Relaxed surfaces of AlInTi4Mn2 (P-4m2)

Miller indices refer to the conventional cell with roughly a = 4.5 Å, c = 6.4 Å. A slab's termination, or an adsorbate's site, needn't be the most stable one. Unless it was free, the lattice is the bulk crystal's, which may come from another functional.

A (001) slab (2 Al, 2 In, 4 Mn and 8 Ti atoms, net moment 1.6 μB), relaxed in r2SCAN with the first 8 atoms held:
16
Lattice="4.5308 0 0 0 4.5308 0 0 0 25.9244" pbc="T T F"
Mn 2.265 0 10.44
Ti 0 2.265 10.467
Ti 0 0 12.13
In 2.265 2.265 12.13
Ti 2.265 0 13.794
Mn 0 2.265 13.821
Al 0 0 15.352
Ti 2.265 2.265 15.352
Ti 2.265 0 7.291
Mn 0 2.265 7.439
Al 0 0 8.934
Ti 2.265 2.265 8.893
Mn 2.265 0 16.867
Ti 0 2.265 16.99
Ti 0 0 18.502
In 2.265 2.265 18.671

A (100) slab (3 Al, 3 In, 6 Mn and 12 Ti atoms, net moment 0.1 μB), relaxed in r2SCAN with the first 8 atoms held:
24
Lattice="4.5308 0 0 0 6.444 0 0 0 26.0271" pbc="T T F"
Al 0 0 11.881
Ti 2.265 1.559 11.881
Ti 0 3.222 11.881
Mn 2.265 4.912 11.881
Ti 2.265 0 14.146
Mn 0 1.532 14.146
In 2.265 3.222 14.146
Ti 0 4.885 14.146
Ti 2.265 1.56 7.259
Al 0 0.019 7.355
Ti 0 3.196 7.437
Mn 2.265 4.975 7.467
Ti 2.265 0.048 9.615
Mn 0 1.572 9.626
In 2.265 3.196 9.607
Ti 0 4.89 9.604
Ti 0 3.272 16.403
Mn 2.265 4.914 16.437
Al 0 6.418 16.388
Ti 2.265 1.59 16.456
Mn 0 1.598 18.469
Ti 2.265 6.439 18.587
Ti 0 4.89 18.671
In 2.265 3.214 18.854

A (101) slab (6 Al, 6 In, 12 Mn and 24 Ti atoms, net moment 0.2 μB), relaxed in r2SCAN with the first 16 atoms held:
48
Lattice="9.0617 0 0 4.5308 7.8774 0 0 0 24.9227" pbc="T T F"
Ti 2.265 3.909 11.056
Ti 6.796 3.909 11.056
Ti 4.531 7.848 11.056
Ti 9.062 7.848 11.056
Mn 4.531 2.656 11.937
Mn 9.062 2.656 11.937
Mn 6.796 6.465 12.029
Mn 11.327 6.465 12.029
In 2.265 1.273 12.91
In 6.796 1.273 12.91
Al 4.531 5.212 12.91
Al 9.062 5.212 12.91
Ti 2.265 3.937 13.806
Ti 6.796 3.937 13.806
Ti 4.531 7.79 13.866
Ti 9.062 7.79 13.866
Ti 2.265 1.742 7.452
Ti 6.796 1.742 7.452
Ti 4.528 4.844 7.511
Ti 9.065 4.844 7.511
Mn 4.531 0.108 8.43
Mn 9.061 0.108 8.43
Mn 2.265 3.845 8.62
Mn 6.796 3.845 8.62
In 6.796 6.535 8.815
In 11.327 6.535 8.82
Al 4.531 2.623 9.171
Al 9.062 2.623 9.171
Ti 2.265 1.288 10.004
Ti 6.796 1.289 10.004
Ti 4.532 5.221 10.084
Ti 9.061 5.221 10.084
Ti 4.531 2.57 14.735
Ti 9.062 2.57 14.735
Ti 6.796 6.533 14.919
Ti 11.327 6.53 14.914
Mn 2.265 1.265 15.648
Mn 6.796 1.262 15.643
Mn 4.532 5.148 15.58
Mn 9.06 5.148 15.58
Al 4.529 7.788 16.535
Al 9.063 7.788 16.535
In 6.796 3.943 16.732
In 11.327 3.957 16.73
Ti 4.522 2.431 17.435
Ti 9.071 2.431 17.435
Ti 2.265 0.843 17.991
Ti 6.796 0.869 17.991

A (112) slab (5 Al, 5 In, 10 Mn and 20 Ti atoms, net moment 0.7 μB), relaxed in r2SCAN:
40
Lattice="6.4076 0 0 0 9.0874 0 0 0 23.899" pbc="T T F"
In 3.211 2.31 7.204
Ti 1.655 9.033 7.347
Ti 1.574 4.613 7.384
Al 3.22 6.798 7.43
Ti 0.041 2.305 7.502
Ti 0.005 6.816 7.486
Mn 4.708 9.046 7.531
Mn 4.803 4.601 7.599
Mn 1.571 6.783 9.632
Ti 4.828 6.802 9.641
In 0.034 0.039 9.694
Ti 3.171 0.018 9.697
Ti 4.773 2.33 9.659
Mn 1.611 2.35 9.703
Al 0.037 4.55 9.685
Ti 3.164 4.575 9.663
Al 3.222 2.31 11.949
Ti 6.399 2.31 11.949
Ti 1.621 4.538 11.901
Mn 4.81 4.528 11.881
Ti 0.014 6.854 11.949
In 3.214 6.854 11.949
Ti 1.621 0.082 11.998
Mn 4.81 0.093 12.018
Ti 3.164 0.046 14.236
Al 0.037 0.07 14.214
Mn 1.611 2.271 14.196
Ti 4.773 2.29 14.24
In 0.034 4.582 14.205
Ti 3.171 4.603 14.202
Mn 1.571 6.926 14.267
Ti 4.828 6.906 14.258
Mn 4.803 0.02 16.3
Ti 0.041 2.316 16.397
Mn 4.708 4.663 16.368
Ti 0.005 6.892 16.413
Ti 1.574 0.008 16.515
Al 3.22 6.911 16.469
Ti 1.655 4.676 16.552
In 3.211 2.31 16.695

A (111) slab (4 Al, 4 In, 8 Mn and 16 Ti atoms, net moment 2 μB), relaxed in r2SCAN with the first 12 atoms held:
32
Lattice="6.4076 0 0 3.2038 7.1964 0 0 0 25.4346" pbc="T T F"
Ti 4.806 3.661 10.959
Mn 8.009 3.685 10.971
Ti 3.204 1.459 11.653
In 6.408 1.459 11.653
Mn 4.806 6.429 12.335
Ti 8.009 6.453 12.347
Al 3.204 4.344 13.088
Ti 6.408 4.344 13.088
Ti 1.602 2.235 13.828
Mn 4.806 2.259 13.84
In 3.204 0.032 14.522
Ti 6.408 0.032 14.522
Al 6.35 0.042 7.52
Ti 3.329 0.175 7.492
Ti 7.934 5.162 8.054
Mn 4.854 5.225 8.183
Ti 6.375 2.824 8.743
In 3.224 2.947 8.658
Ti 1.624 0.739 9.462
Mn 4.739 0.697 9.552
Ti 3.164 5.777 10.226
Al 6.418 5.794 10.253
Mn 8.02 5.058 15.161
Ti 4.759 5.021 15.319
Al 6.464 2.92 15.886
Ti 3.035 2.935 16.034
Mn 1.537 0.722 16.535
Ti 4.818 0.863 16.813
Ti 6.539 5.547 17.317
In 3.167 5.814 17.606
Mn 4.82 3.466 17.875
Ti 6.957 1.854 18.351

A (110) slab (4 Al, 4 In, 8 Mn and 16 Ti atoms, net moment 2.4 μB), relaxed in r2SCAN with the first 16 atoms held:
32
Lattice="6.4076 0 0 0 6.444 0 0 0 25.9133" pbc="T T F"
Ti 0 0 10.554
Al 3.204 0 10.554
In 0 3.222 10.554
Ti 3.204 3.222 10.554
Mn 1.602 1.532 12.156
Ti 4.806 1.559 12.156
Ti 1.602 4.885 12.156
Mn 4.806 4.912 12.156
Al 0 0 13.758
Ti 3.204 0 13.758
Ti 0 3.222 13.758
In 3.204 3.222 13.758
Mn 4.806 1.532 15.359
Ti 1.602 1.559 15.359
Mn 1.602 4.912 15.359
Ti 4.806 4.885 15.359
In 3.204 3.222 7.201
Ti 3.204 0 7.365
Ti 0 3.222 7.384
Al 0 0 7.473
Ti 1.636 1.587 8.873
Ti 4.772 4.857 8.873
Mn 4.779 1.56 8.959
Mn 1.629 4.884 8.959
Al 3.204 0 16.853
Ti 0 0 16.976
Ti 3.204 3.222 16.968
In 0 3.222 17.074
Mn 1.724 1.488 18.494
Mn 4.683 4.956 18.494
Ti 4.631 1.455 18.646
Ti 1.777 4.989 18.646

A (113) slab (12 Al, 12 In, 24 Mn and 48 Ti atoms, net moment 4.7 μB), relaxed in r2SCAN with the first 36 atoms held:
96
Lattice="6.4076 0 0 0 23.1433 0 0 0 25.4047" pbc="T T F"
Ti 0 5.383 10.918
In 3.204 5.383 10.918
In 0 16.954 10.918
Ti 3.204 16.954 10.918
Ti 1.602 7.64 11.408
Mn 4.806 7.654 11.43
Mn 1.602 19.226 11.43
Ti 4.806 19.211 11.408
Ti 0 9.838 11.81
Al 3.204 9.838 11.81
Al 0 21.41 11.81
Ti 3.204 21.41 11.81
Mn 1.602 0.45 12.191
Ti 4.806 0.465 12.213
Ti 1.602 12.036 12.213
Mn 4.806 12.022 12.191
In 0 2.722 12.702
Ti 3.204 2.722 12.702
Ti 0 14.293 12.702
In 3.204 14.293 12.702
Mn 1.602 4.993 13.214
Ti 4.806 4.979 13.192
Ti 1.602 16.55 13.192
Mn 4.806 16.565 13.214
Al 0 7.177 13.594
Ti 3.204 7.177 13.594
Ti 0 18.749 13.594
Al 3.204 18.749 13.594
Mn 1.602 9.36 13.975
Ti 4.806 9.375 13.997
Ti 1.602 20.947 13.997
Mn 4.806 20.932 13.975
Ti 0 0.061 14.486
In 3.204 0.061 14.486
In 0 11.632 14.486
Ti 3.204 11.632 14.486
In 6.384 22.208 7.302
Ti 3.303 22.165 7.554
Ti 4.753 1.309 7.81
Ti 0.606 11.123 7.846
Mn 1.619 1.295 7.988
Mn 4.799 12.785 8.103
Al 6.395 3.518 8.258
Ti 3.21 3.557 8.294
Ti 0.24 14.769 8.338
Al 3.118 14.995 8.268
Ti 4.862 5.781 8.637
Ti 1.624 17.205 8.604
Mn 4.769 17.144 8.675
Mn 1.483 5.74 8.758
In 0.023 8.157 8.931
In 3.23 19.54 9.009
Ti 6.389 19.651 9.11
Ti 3.194 8.112 9.203
Ti 4.773 10.4 9.526
Ti 1.587 21.816 9.593
Mn 4.788 21.86 9.686
Mn 1.59 10.291 9.828
Ti 6.36 0.92 10.041
Ti 3.018 12.512 9.967
Al 3.223 0.885 10.054
Al 0.067 12.497 10.125
Ti 1.619 3.109 10.416
Mn 4.761 3.105 10.409
Ti 4.808 14.655 10.351
Mn 1.567 14.728 10.512
Mn 4.771 2.287 14.893
Mn 1.557 13.91 14.995
Ti 4.823 13.906 14.989
Ti 1.604 2.36 15.053
Al 3.27 4.518 15.28
Ti 6.222 4.503 15.438
Al 0.019 16.13 15.35
Ti 3.156 16.095 15.364
Mn 4.794 6.724 15.577
Mn 1.585 18.298 15.718
Ti 4.791 18.343 15.812
Ti 1.57 6.615 15.878
Ti 6.398 8.903 16.202
Ti 3.186 20.507 16.294
In 0.026 20.618 16.396
In 3.227 8.858 16.473
Mn 4.687 11.275 16.646
Mn 1.565 23.014 16.729
Ti 1.658 11.234 16.768
Ti 4.827 22.953 16.801
Al 6.322 2.02 17.136
Ti 3.444 2.246 17.066
Ti 0.006 13.458 17.111
Al 3.191 13.497 17.146
Mn 1.595 4.23 17.301
Mn 4.822 15.72 17.416
Ti 3.809 5.892 17.558
Ti 1.549 15.706 17.595
Ti 0.099 17.993 17.851
In 3.18 17.95 18.103

A (103) slab (6 Al, 6 In, 12 Mn and 24 Ti atoms, net moment 4.5 μB), relaxed in r2SCAN with the first 18 atoms held:
48
Lattice="4.5308 0 0 0 15.0426 0 0 0 26.2507" pbc="T T F"
Ti 2.265 14.377 11.137
Ti 0 6.9 11.232
In 2.265 2.094 11.67
Al 0 9.615 11.67
Mn 0 12.318 12.083
Mn 2.265 4.865 12.226
Ti 0 0.047 12.64
Ti 2.265 7.568 12.64
Ti 2.265 10.283 13.078
Ti 0 2.806 13.173
Al 0 5.521 13.611
In 2.265 13.042 13.611
Mn 0 8.224 14.024
Mn 2.265 0.771 14.167
Ti 2.265 3.474 14.581
Ti 0 10.995 14.581
Ti 2.265 6.189 15.019
Ti 0 13.755 15.114
Ti 0 12.386 7.191
In 2.265 10.264 7.742
Al 0 2.459 7.961
Mn 0 5.114 8.364
Mn 2.265 12.892 8.645
Ti 2.265 0.626 8.714
Ti 0 8.324 8.818
Ti 2.265 3.409 9.1
Ti 0 10.98 9.314
In 2.265 6.26 9.56
Al 0 13.755 9.681
Mn 0 1.301 10.263
Mn 2.265 8.971 10.312
Ti 0 4.115 10.73
Ti 2.265 11.644 10.81
Al 0 1.473 15.491
In 2.265 8.96 15.547
Mn 0 4.123 15.928
Mn 2.265 11.687 16.052
Ti 0 6.834 16.541
Ti 2.265 14.304 16.527
Ti 2.265 1.99 17.09
Ti 0 9.737 17.195
In 2.265 4.871 17.578
Al 0 12.535 17.574
Mn 0 0.236 17.748
Mn 2.265 7.88 18.108
Ti 0 2.946 18.251
Ti 2.265 10.879 18.376
Ti 2.265 14.94 19.03

A (210) slab (6 Al, 6 In, 12 Mn and 24 Ti atoms, net moment 2.6 μB), relaxed in r2SCAN with the first 16 atoms held:
48
Lattice="6.444 0 0 0 10.1313 0 0 0 25.8444" pbc="T T F"
Ti 0 1.013 11.403
In 3.222 1.013 11.403
Ti 1.559 6.079 11.403
Mn 4.912 6.079 11.403
Al 0 4.053 12.416
Ti 3.222 4.053 12.416
Mn 1.532 9.118 12.416
Ti 4.885 9.118 12.416
Ti 1.559 2.026 13.429
Mn 4.912 2.026 13.429
Ti 0 7.092 13.429
In 3.222 7.092 13.429
Al 0 0 14.442
Ti 3.222 0 14.442
Mn 1.532 5.066 14.442
Ti 4.885 5.066 14.442
In 3.268 9.19 7.237
Ti 1.498 4.128 7.37
Ti 6.385 9.348 7.399
Mn 4.986 4.03 7.521
Ti 4.97 7.143 8.223
Ti 3.187 2.014 8.316
Al 0.028 1.99 8.38
Mn 1.502 7.161 8.369
In 3.225 5.144 9.349
Ti 1.599 10.097 9.32
Ti 0.014 5.062 9.432
Mn 4.924 10.123 9.398
Ti 4.852 3.03 10.362
Mn 1.577 3.051 10.376
Ti 3.262 8.09 10.36
Al 6.422 8.111 10.391
Ti 0.04 3.027 15.407
In 3.185 3.016 15.444
Mn 4.915 8.178 15.428
Ti 1.569 8.124 15.568
Al 6.351 6.095 16.437
Mn 1.572 0.97 16.479
Ti 4.89 0.973 16.501
Ti 3.384 6.126 16.522
Mn 4.932 3.97 17.246
Ti 6.354 9.018 17.524
Ti 1.61 4.182 17.557
In 3.256 9.099 17.677
Mn 1.603 6.86 18.317
Al 0.022 2.149 18.359
Ti 3.342 2.062 18.38
Ti 5.88 5.136 18.984

A (211) slab (6 Al, 6 In, 12 Mn and 24 Ti atoms, net moment 3.5 μB), relaxed in r2SCAN with the first 20 atoms held:
48
Lattice="7.8774 0 0 -2.6654 8.6878 0 0 0 25.8302" pbc="T T F"
Ti 2.636 0.782 10.748
Ti 1.303 5.126 10.748
Ti 7.849 0.017 11.216
Ti -1.275 4.309 11.247
In 3.939 3.544 11.715
Al 2.606 7.888 11.715
Mn 1.253 2.793 12.174
Mn 0.05 7.059 12.222
Ti 6.574 1.963 12.681
Ti 5.242 6.307 12.681
Ti 2.578 5.542 13.149
Ti 3.996 1.147 13.18
In 1.333 0.382 13.648
Al 0 4.726 13.648
Mn 3.859 8.318 14.107
Mn 5.321 3.896 14.155
Ti 2.636 3.145 14.614
Ti 1.303 7.489 14.614
Ti -0.028 2.38 15.082
Ti -1.275 6.672 15.113
Ti 1.287 2.922 7.132
Ti 0.325 6.987 7.092
In 4.032 1.204 7.696
Al 2.639 5.527 7.983
Mn 1.463 0.516 8.519
Mn 0.203 4.73 8.592
Ti 5.338 3.84 8.759
Ti 3.861 8.378 8.768
Ti 2.634 3.149 9.249
Ti 1.359 7.515 9.311
In -1.422 6.681 9.585
Al -0.05 2.353 9.69
Mn 5.305 1.529 10.289
Mn 3.868 5.965 10.298
Al 5.24 1.56 15.544
In 3.924 5.9 15.556
Mn 2.739 0.764 16.024
Mn 1.277 5.142 15.967
Ti 0.139 0.016 16.58
Ti -1.207 4.355 16.594
Ti 4.004 3.504 17.121
Ti 2.647 7.935 17.106
Al 0.017 7.098 17.43
In 1.272 2.726 17.611
Mn 6.354 1.871 17.947
Mn 5.117 6.281 18.031
Ti 2.255 5.444 18.246
Ti 3.615 1.019 18.292

A (001) slab (8 Al, 8 In, 16 Mn and 32 Ti atoms, net moment 4.4 μB), relaxed in r2SCAN:
64
Lattice="6.4076 0 0 0 12.8151 0 0 0 27.5879" pbc="T T F"
In 0 3.234 7.332
In 3.204 12.785 7.332
Ti 0.083 0.135 7.525
Ti 3.121 3.069 7.525
Ti 1.628 4.963 8.878
Ti 4.806 8.009 8.927
Ti 1.575 11.056 8.878
Ti 4.806 1.602 9.041
Mn 4.74 4.848 9.037
Mn 4.871 11.171 9.037
Mn 1.602 1.602 9.086
Mn 1.602 8.009 9.129
Al 3.146 3.251 10.529
Al 0.058 12.768 10.529
Ti 0.028 3.283 10.553
Al 6.374 6.414 10.6
Ti 3.218 6.477 10.593
Ti 6.393 9.542 10.593
Al 3.237 9.605 10.6
Ti 3.176 12.736 10.553
Ti 1.602 1.602 12.088
Mn 4.806 1.602 12.052
Mn 1.607 4.84 12.109
Ti 4.783 4.8 12.124
Mn 4.806 8.009 12.147
Mn 1.597 11.179 12.109
Ti 4.829 11.219 12.124
Ti 1.602 8.009 12.156
Ti 0.013 0.001 13.773
In 3.201 0.002 13.765
In 0.003 3.202 13.765
Ti 3.191 3.203 13.773
In 3.207 6.409 13.823
Ti 6.395 6.408 13.815
Ti 3.216 9.611 13.815
In 6.405 9.609 13.823
Mn 1.602 1.602 15.441
Ti 4.806 1.602 15.432
Ti 1.579 4.812 15.464
Mn 4.81 4.771 15.479
Mn 1.602 8.009 15.536
Ti 4.806 8.009 15.5
Ti 1.625 11.207 15.464
Mn 4.801 11.248 15.479
Al 0.034 0.006 16.988
Ti 3.19 0.069 16.995
Ti 0.014 3.135 16.995
Al 3.17 3.198 16.988
Ti 3.231 6.329 17.035
Ti 6.38 9.69 17.035
Al 6.349 6.36 17.059
Al 3.262 9.659 17.059
Mn 4.806 1.602 18.458
Ti 1.602 8.009 18.547
Mn 4.806 8.009 18.502
Mn 1.536 4.763 18.551
Mn 1.668 11.256 18.551
Ti 1.602 1.602 18.661
Ti 4.832 4.648 18.71
Ti 4.779 11.371 18.71
Ti 6.324 6.543 20.063
Ti 3.287 9.476 20.063
In 3.204 6.378 20.256
In 0 9.641 20.256
